Relaxed crystal structures

LaVO3 (Pnma), relaxed in HSE06:
{"group": "Pnma", "cell": {"a": 5.49, "b": 7.919, "c": 5.54}, "sites": [["La", "4c", 0.031, 0.25, 0.4963], ["V", "4a", 0, 0, 0], ["O", "4c", 0.485, 0.25, 0.5763], ["O", "8d", 0.2171, 0.5422, 0.7183]]}

AcGaO3 (Imma), relaxed in r2SCAN:
{"group": "Imma", "cell": {"a": 5.579, "b": 7.879, "c": 5.603}, "sites": [["Ga", "4a", 0, 0, 0], ["Ac", "4e", 0, 0.25, 0.4992], ["O", "4e", 0, 0.25, 0.9628], ["O", "8g", 0.25, 0.0191, 0.25]]}

LiIO3 (Pnma), relaxed in HSE06:
{"group": "Pnma", "cell": {"a": 6.068, "b": 7.562, "c": 5.366}, "sites": [["I", "4c", 0.0046, 0.25, 0.4923], ["Li", "4a", 0, 0, 0], ["O", "4c", 0.07, 0.25, 0.8201], ["O", "8d", 0.1779, 0.0734, 0.3706]]}

EuTcO3 (Pnma), relaxed in HSE06:
{"group": "Pnma", "cell": {"a": 5.568, "b": 7.874, "c": 5.593}, "sites": [["Eu", "4c", 0.0186, 0.25, 0.4955], ["Tc", "4a", 0, 0, 0], ["O", "4c", 0.4943, 0.25, 0.5569], ["O", "8d", 0.2295, 0.5298, 0.7295]]}
